Relaxed structures from a DFT study of these cases:
- interstitial W in NiSi2 (Fm-3m)
- W on Ni's site in NiSi2 (Fm-3m)
- W on Si's site in NiSi2 (Fm-3m)

They can include metastable forms and reference structures, such as a clean host or a free molecule. Learned potentials proposed many of the starting structures, and made any amorphous part.

A periodic cell (Ni64Si128W), relaxed in r2SCAN:
193
Lattice="0 10.7726 10.7726 10.7726 0 10.7726 10.7726 10.7726 0" pbc="T T T"
Si 1.256 1.256 1.256
Si 4.13 4.13 1.256
Si 6.743 6.743 1.345
Si 9.416 9.416 1.345
W 2.693 2.693 2.693
Ni 8.08 5.392 2.693
Ni 5.392 8.08 2.693
Ni 10.767 8.079 2.693
Ni 8.079 10.767 2.693
Si 6.743 6.743 4.042
Si 9.425 6.734 4.041
Si 6.734 9.425 4.041
Si 9.416 9.416 4.042
Si 4.13 1.256 4.13
Si 1.256 4.13 4.13
Si 4.13 4.13 4.13
Si 6.744 4.052 4.052
Si 4.052 6.744 4.052
Si 12.107 9.415 4.052
Si 12.029 12.029 4.13
Si 9.415 12.107 4.052
Ni 8.08 2.693 5.392
Ni 5.428 5.428 5.428
Ni 10.771 5.388 5.388
Ni 2.693 8.08 5.392
Ni 8.079 8.079 5.39
Ni 13.466 8.079 5.392
Ni 10.731 10.731 5.428
Ni 5.388 10.771 5.388
Ni 8.079 13.466 5.392
Ni 13.466 13.466 5.461
Si 6.743 1.345 6.743
Si 6.743 4.042 6.743
Si 9.425 4.041 6.734
Si 4.052 4.052 6.744
Si 1.345 6.743 6.743
Si 4.042 6.743 6.743
Si 9.427 6.732 6.732
Si 12.118 6.734 6.734
Si 4.041 9.425 6.734
Si 6.732 9.427 6.732
Si 12.117 9.416 6.743
Si 14.814 9.416 6.743
Si 6.734 12.118 6.734
Si 9.416 12.117 6.743
Si 12.107 12.107 6.744
Si 14.824 12.107 6.744
Si 9.416 14.814 6.743
Si 12.107 14.824 6.744
Si 6.751 6.751 6.751
Si 9.408 9.408 6.751
Ni 5.392 2.693 8.08
Ni 10.767 2.693 8.079
Ni 2.693 5.392 8.08
Ni 8.079 5.39 8.079
Ni 13.466 5.392 8.079
Ni 5.39 8.079 8.079
Ni 10.769 8.079 8.079
Ni 2.693 10.767 8.079
Ni 8.079 10.769 8.079
Ni 13.466 10.767 8.08
Ni 5.392 13.466 8.079
Ni 10.767 13.466 8.08
Si 9.416 1.345 9.416
Si 6.734 4.041 9.425
Si 9.416 4.042 9.416
Si 12.107 4.052 9.415
Si 4.041 6.734 9.425
Si 6.732 6.732 9.427
Si 12.117 6.743 9.416
Si 14.814 6.743 9.416
Si 9.408 6.751 9.408
Si 1.345 9.416 9.416
Si 4.042 9.416 9.416
Si 6.751 9.408 9.408
Si 9.427 9.427 9.427
Si 12.118 9.425 9.425
Si 14.814 9.425 9.425
Si 17.505 9.427 9.427
Si 4.052 12.107 9.415
Si 6.743 12.117 9.416
Si 9.425 12.118 9.425
Si 12.119 12.119 9.426
Si 14.813 12.119 9.426
Si 17.507 12.118 9.425
Si 6.743 14.814 9.416
Si 9.425 14.814 9.425
Si 12.119 14.813 9.426
Si 14.813 14.813 9.426
Si 9.427 17.505 9.427
Si 12.118 17.507 9.425
Ni 10.731 5.428 10.731
Ni 5.428 10.731 10.731
Ni 8.079 2.693 10.767
Ni 5.388 5.388 10.771
Ni 2.693 8.079 10.767
Ni 8.079 8.079 10.769
Ni 13.466 8.08 10.767
Ni 10.771 10.771 10.771
Ni 16.161 10.771 10.771
Ni 8.08 13.466 10.767
Ni 13.466 13.466 10.768
Ni 10.771 16.161 10.771
Si 12.029 4.13 12.029
Si 4.13 12.029 12.029
Si 9.415 4.052 12.107
Si 6.734 6.734 12.118
Si 9.416 6.743 12.117
Si 12.107 6.744 12.107
Si 14.824 6.744 12.107
Si 4.052 9.415 12.107
Si 6.743 9.416 12.117
Si 9.425 9.425 12.118
Si 12.119 9.426 12.119
Si 14.813 9.426 12.119
Si 17.507 9.425 12.118
Si 6.744 12.107 12.107
Si 9.426 12.119 12.119
Si 12.119 12.119 12.119
Si 14.813 12.119 12.119
Si 17.505 12.119 12.119
Si 20.188 12.107 12.107
Si 6.744 14.824 12.107
Si 9.426 14.813 12.119
Si 12.119 14.813 12.119
Si 14.813 14.813 12.119
Si 17.505 14.813 12.119
Si 9.425 17.507 12.118
Si 12.119 17.505 12.119
Si 14.813 17.505 12.119
Si 12.107 20.188 12.107
Ni 8.079 5.392 13.466
Ni 13.466 5.461 13.466
Ni 5.392 8.079 13.466
Ni 10.767 8.08 13.466
Ni 8.08 10.767 13.466
Ni 13.466 10.768 13.466
Ni 5.461 13.466 13.466
Ni 10.768 13.466 13.466
Ni 16.163 13.466 13.466
Ni 21.471 13.466 13.466
Ni 13.466 16.163 13.466
Ni 13.466 21.471 13.466
Si 9.416 6.743 14.814
Si 12.107 6.744 14.824
Si 6.743 9.416 14.814
Si 9.425 9.425 14.814
Si 12.119 9.426 14.813
Si 14.813 9.426 14.813
Si 6.744 12.107 14.824
Si 9.426 12.119 14.813
Si 12.119 12.119 14.813
Si 14.813 12.119 14.813
Si 17.505 12.119 14.813
Si 9.426 14.813 14.813
Si 12.119 14.813 14.813
Si 14.813 14.813 14.813
Si 17.505 14.813 14.813
Si 20.188 14.824 14.824
Si 12.119 17.505 14.813
Si 14.813 17.505 14.813
Si 17.507 17.507 14.814
Si 14.824 20.188 14.824
Ni 10.771 10.771 16.161
Ni 13.466 13.466 16.163
Ni 16.161 16.161 16.161
Ni 21.503 16.201 16.201
Ni 18.852 18.852 16.163
Ni 16.201 21.503 16.201
Si 9.427 9.427 17.505
Si 12.118 9.425 17.507
Si 9.425 12.118 17.507
Si 12.119 12.119 17.505
Si 14.813 12.119 17.505
Si 12.119 14.813 17.505
Si 14.813 14.813 17.505
Si 17.507 14.814 17.507
Si 14.814 17.507 17.507
Si 17.505 17.505 17.505
Si 20.181 17.524 17.524
Si 17.524 20.181 17.524
Ni 18.852 16.163 18.852
Ni 16.163 18.852 18.852
Ni 21.542 18.852 18.852
Ni 18.852 21.542 18.852
Si 12.107 12.107 20.188
Si 14.824 14.824 20.188
Si 17.524 17.524 20.181
Si 20.181 20.181 20.181
Ni 13.466 13.466 21.471
Ni 16.201 16.201 21.503
Ni 18.852 18.852 21.542
Ni 21.503 21.503 21.503

A periodic cell (Ni63Si128W), relaxed in r2SCAN:
192
Lattice="0 10.7726 10.7726 10.7726 0 10.7726 10.7726 10.7726 0" pbc="T T T"
W 0 0 0
Ni 2.754 2.754 0
Ni 5.386 5.386 0
Ni 8.018 8.018 0
Si 1.405 1.405 1.405
Si 4.06 4.06 1.355
Si 6.713 6.713 1.355
Si 9.367 9.367 1.405
Ni 5.387 2.696 2.696
Ni 2.696 5.387 2.696
Ni 8.076 5.385 2.696
Ni 5.385 8.076 2.696
Ni 2.754 0 2.754
Ni 0 2.754 2.754
Ni 10.773 8.018 2.754
Ni 8.018 10.773 2.754
Si 4.039 4.039 4.039
Si 6.732 4.04 4.04
Si 4.04 6.732 4.04
Si 6.733 6.733 4.039
Si 9.421 9.421 4.027
Si 12.124 9.421 4.027
Si 9.421 12.124 4.027
Si 12.124 12.124 4.027
Si 4.06 1.355 4.06
Si 1.355 4.06 4.06
Si 9.417 6.713 4.06
Si 6.713 9.417 4.06
Ni 5.386 0 5.386
Ni 2.696 2.696 5.387
Ni 8.076 2.696 5.385
Ni 0 5.386 5.386
Ni 5.386 5.386 5.386
Ni 10.773 5.386 5.386
Ni 2.696 8.076 5.385
Ni 8.076 8.076 5.387
Ni 5.386 10.773 5.386
Ni 10.773 10.773 5.37
Si 6.713 1.355 6.713
Si 4.04 4.04 6.732
Si 6.733 4.039 6.733
Si 9.417 4.06 6.713
Si 1.355 6.713 6.713
Si 4.039 6.733 6.733
Si 6.732 6.732 6.732
Si 9.425 6.729 6.729
Si 12.12 6.729 6.729
Si 4.06 9.417 6.713
Si 6.729 9.425 6.729
Si 9.427 9.427 6.726
Si 12.118 9.427 6.726
Si 14.816 9.425 6.729
Si 6.729 12.12 6.729
Si 9.427 12.118 6.726
Si 12.118 12.118 6.726
Si 14.816 12.12 6.729
Si 9.425 14.816 6.729
Si 12.12 14.816 6.729
Ni 8.018 0 8.018
Ni 10.773 2.754 8.018
Ni 0 8.018 8.018
Ni 2.754 10.773 8.018
Ni 5.385 2.696 8.076
Ni 2.696 5.385 8.076
Ni 8.076 5.387 8.076
Ni 5.387 8.076 8.076
Ni 10.773 8.075 8.075
Ni 8.075 10.773 8.075
Ni 13.47 10.773 8.075
Ni 10.773 13.47 8.075
Si 9.367 1.405 9.367
Si 9.421 4.027 9.421
Si 12.124 4.027 9.421
Si 6.713 4.06 9.417
Si 4.06 6.713 9.417
Si 6.729 6.729 9.425
Si 9.427 6.726 9.427
Si 12.118 6.726 9.427
Si 14.816 6.729 9.425
Si 1.405 9.367 9.367
Si 4.027 9.421 9.421
Si 6.726 9.427 9.427
Si 9.424 9.424 9.424
Si 12.121 9.424 9.424
Si 14.819 9.427 9.427
Si 17.518 9.421 9.421
Si 4.027 12.124 9.421
Si 6.726 12.118 9.427
Si 9.424 12.121 9.424
Si 12.121 12.121 9.424
Si 14.819 12.118 9.427
Si 17.518 12.124 9.421
Si 6.729 14.816 9.425
Si 9.427 14.819 9.427
Si 12.118 14.819 9.427
Si 14.816 14.816 9.425
Si 9.421 17.518 9.421
Si 12.124 17.518 9.421
Ni 8.018 2.754 10.773
Ni 5.386 5.386 10.773
Ni 10.773 5.37 10.773
Ni 2.754 8.018 10.773
Ni 8.075 8.075 10.773
Ni 13.47 8.075 10.773
Ni 5.37 10.773 10.773
Ni 10.773 10.773 10.773
Ni 16.175 10.773 10.773
Ni 8.075 13.47 10.773
Ni 13.47 13.47 10.773
Ni 10.773 16.175 10.773
Si 9.421 4.027 12.124
Si 12.124 4.027 12.124
Si 6.729 6.729 12.12
Si 9.427 6.726 12.118
Si 12.118 6.726 12.118
Si 14.816 6.729 12.12
Si 4.027 9.421 12.124
Si 6.726 9.427 12.118
Si 9.424 9.424 12.121
Si 12.121 9.424 12.121
Si 14.819 9.427 12.118
Si 17.518 9.421 12.124
Si 4.027 12.124 12.124
Si 6.726 12.118 12.118
Si 9.424 12.121 12.121
Si 12.121 12.121 12.121
Si 14.819 12.118 12.118
Si 17.518 12.124 12.124
Si 6.729 14.816 12.12
Si 9.427 14.819 12.118
Si 12.118 14.819 12.118
Si 14.816 14.816 12.12
Si 17.486 14.832 12.128
Si 9.421 17.518 12.124
Si 12.124 17.518 12.124
Si 14.832 17.486 12.128
Si 20.14 12.178 12.178
Si 12.178 20.14 12.178
Ni 10.773 8.075 13.47
Ni 8.075 10.773 13.47
Ni 13.47 10.773 13.47
Ni 10.773 13.47 13.47
Ni 16.158 13.469 13.469
Ni 13.469 16.158 13.469
Ni 18.849 16.16 13.469
Ni 16.16 18.849 13.469
Si 9.425 6.729 14.816
Si 12.12 6.729 14.816
Si 6.729 9.425 14.816
Si 9.427 9.427 14.819
Si 12.118 9.427 14.819
Si 14.816 9.425 14.816
Si 6.729 12.12 14.816
Si 9.427 12.118 14.819
Si 12.118 12.118 14.819
Si 14.816 12.12 14.816
Si 17.486 12.128 14.832
Si 9.425 14.816 14.816
Si 12.12 14.816 14.816
Si 14.813 14.813 14.813
Si 17.506 14.812 14.812
Si 20.19 14.832 14.832
Si 12.128 17.486 14.832
Si 14.812 17.506 14.812
Si 17.505 17.505 14.813
Si 14.832 20.19 14.832
Ni 10.773 10.773 16.175
Ni 13.469 13.469 16.158
Ni 18.849 13.469 16.16
Ni 16.159 16.159 16.159
Ni 13.469 18.849 16.16
Ni 18.849 18.849 16.158
Si 9.421 9.421 17.518
Si 12.124 9.421 17.518
Si 9.421 12.124 17.518
Si 12.124 12.124 17.518
Si 14.832 12.128 17.486
Si 12.128 14.832 17.486
Si 14.812 14.812 17.506
Si 17.505 14.813 17.505
Si 14.813 17.505 17.505
Si 17.506 17.506 17.506
Si 20.19 17.486 17.486
Si 17.486 20.19 17.486
Ni 16.16 13.469 18.849
Ni 13.469 16.16 18.849
Ni 18.849 16.158 18.849
Ni 16.158 18.849 18.849
Si 12.178 12.178 20.14
Si 20.14 20.14 20.14
Si 14.832 14.832 20.19
Si 17.486 17.486 20.19

A periodic cell (Ni64Si127W), relaxed in r2SCAN:
192
Lattice="0 10.7726 10.7726 10.7726 0 10.7726 10.7726 10.7726 0" pbc="T T T"
W 1.347 1.347 1.347
Si 4.065 4.065 1.342
Si 6.733 6.733 1.348
Si 9.401 9.401 1.342
Ni 5.387 2.694 2.694
Ni 2.694 5.387 2.694
Ni 8.077 5.388 2.696
Ni 5.388 8.077 2.696
Ni 10.772 8.079 2.694
Ni 8.079 10.772 2.694
Si 4.038 4.038 4.038
Si 6.73 4.039 4.039
Si 4.039 6.73 4.039
Si 6.733 6.733 4.042
Si 9.427 6.736 4.039
Si 6.736 9.427 4.039
Si 9.427 9.427 4.038
Si 12.119 12.119 3.997
Si 4.065 1.342 4.065
Si 1.342 4.065 4.065
Si 12.124 9.401 4.065
Si 9.401 12.124 4.065
Ni 2.694 2.694 5.387
Ni 8.077 2.696 5.388
Ni 5.387 5.387 5.387
Ni 10.77 5.388 5.388
Ni 2.696 8.077 5.388
Ni 8.079 8.079 5.387
Ni 5.388 10.77 5.388
Ni 10.772 10.772 5.387
Si 6.733 1.348 6.733
Si 4.039 4.039 6.73
Si 6.733 4.042 6.733
Si 9.427 4.039 6.736
Si 1.348 6.733 6.733
Si 4.042 6.733 6.733
Si 6.733 6.733 6.733
Si 9.424 6.733 6.733
Si 12.118 6.733 6.733
Si 4.039 9.427 6.736
Si 6.733 9.424 6.733
Si 9.427 9.427 6.73
Si 12.119 9.422 6.73
Si 14.817 9.422 6.734
Si 6.733 12.118 6.733
Si 9.422 12.119 6.73
Si 12.119 12.119 6.718
Si 14.817 12.12 6.73
Si 9.422 14.817 6.734
Si 12.12 14.817 6.73
Ni 5.388 2.696 8.077
Ni 10.772 2.694 8.079
Ni 2.696 5.388 8.077
Ni 8.079 5.387 8.079
Ni 5.387 8.079 8.079
Ni 10.77 8.077 8.077
Ni 2.694 10.772 8.079
Ni 8.077 10.77 8.077
Ni 13.467 10.771 8.072
Ni 10.771 13.467 8.072
Si 9.401 1.342 9.401
Si 6.736 4.039 9.427
Si 9.427 4.038 9.427
Si 12.124 4.065 9.401
Si 4.039 6.736 9.427
Si 6.733 6.733 9.424
Si 9.427 6.73 9.427
Si 12.119 6.73 9.422
Si 14.817 6.734 9.422
Si 1.342 9.401 9.401
Si 4.038 9.427 9.427
Si 6.73 9.427 9.427
Si 9.424 9.424 9.424
Si 12.12 9.424 9.424
Si 14.812 9.426 9.426
Si 17.504 9.422 9.422
Si 4.065 12.124 9.401
Si 6.73 12.119 9.422
Si 9.424 12.12 9.424
Si 12.119 12.119 9.419
Si 14.815 12.119 9.424
Si 17.509 12.12 9.422
Si 6.734 14.817 9.422
Si 9.426 14.812 9.426
Si 12.119 14.815 9.424
Si 14.814 14.814 9.424
Si 9.422 17.504 9.422
Si 12.12 17.509 9.422
Ni 8.079 2.694 10.772
Ni 5.388 5.388 10.77
Ni 10.772 5.387 10.772
Ni 2.694 8.079 10.772
Ni 8.077 8.077 10.77
Ni 13.467 8.072 10.771
Ni 5.387 10.772 10.772
Ni 10.771 10.771 10.771
Ni 16.166 10.771 10.771
Ni 8.072 13.467 10.771
Ni 13.468 13.468 10.771
Ni 10.771 16.166 10.771
Si 12.119 3.997 12.119
Si 9.401 4.065 12.124
Si 6.733 6.733 12.118
Si 9.422 6.73 12.119
Si 12.119 6.718 12.119
Si 14.817 6.73 12.12
Si 4.065 9.401 12.124
Si 6.73 9.422 12.119
Si 9.424 9.424 12.12
Si 12.119 9.419 12.119
Si 14.815 9.424 12.119
Si 17.509 9.422 12.12
Si 3.997 12.119 12.119
Si 6.718 12.119 12.119
Si 9.419 12.119 12.119
Si 12.119 12.119 12.119
Si 14.819 12.119 12.119
Si 17.52 12.119 12.119
Si 20.241 12.119 12.119
Si 6.73 14.817 12.12
Si 9.424 14.815 12.119
Si 12.119 14.819 12.119
Si 14.815 14.815 12.12
Si 17.509 14.817 12.119
Si 9.422 17.509 12.12
Si 12.119 17.52 12.119
Si 14.817 17.509 12.119
Si 12.119 20.241 12.119
Ni 10.771 8.072 13.467
Ni 8.072 10.771 13.467
Ni 13.468 10.771 13.468
Ni 10.771 13.468 13.468
Ni 16.166 13.467 13.467
Ni 21.468 13.543 13.543
Ni 13.467 16.166 13.467
Ni 18.834 16.177 13.473
Ni 16.177 18.834 13.473
Ni 13.543 21.468 13.543
Si 9.422 6.734 14.817
Si 12.12 6.73 14.817
Si 6.734 9.422 14.817
Si 9.426 9.426 14.812
Si 12.119 9.424 14.815
Si 14.814 9.424 14.814
Si 6.73 12.12 14.817
Si 9.424 12.119 14.815
Si 12.119 12.119 14.819
Si 14.815 12.12 14.815
Si 17.509 12.119 14.817
Si 9.424 14.814 14.814
Si 12.12 14.815 14.815
Si 14.812 14.812 14.812
Si 17.504 14.817 14.817
Si 20.169 14.842 14.842
Si 12.119 17.509 14.817
Si 14.817 17.504 14.817
Si 17.506 17.506 14.817
Si 14.842 20.169 14.842
Ni 10.771 10.771 16.166
Ni 13.467 13.467 16.166
Ni 18.834 13.473 16.177
Ni 16.161 16.161 16.161
Ni 21.538 16.177 16.177
Ni 13.473 18.834 16.177
Ni 18.85 18.85 16.161
Ni 16.177 21.538 16.177
Si 9.422 9.422 17.504
Si 12.12 9.422 17.509
Si 9.422 12.12 17.509
Si 12.119 12.119 17.52
Si 14.817 12.119 17.509
Si 12.119 14.817 17.509
Si 14.817 14.817 17.504
Si 17.506 14.817 17.506
Si 14.817 17.506 17.506
Si 17.506 17.506 17.506
Si 20.194 17.506 17.506
Si 17.506 20.194 17.506
Ni 16.177 13.473 18.834
Ni 13.473 16.177 18.834
Ni 18.85 16.161 18.85
Ni 16.161 18.85 18.85
Ni 21.538 18.834 18.834
Ni 18.834 21.538 18.834
Si 12.119 12.119 20.241
Si 14.842 14.842 20.169
Si 17.506 17.506 20.194
Si 20.169 20.169 20.169
Ni 13.543 13.543 21.468
Ni 16.177 16.177 21.538
Ni 18.834 18.834 21.538
Ni 21.468 21.468 21.468
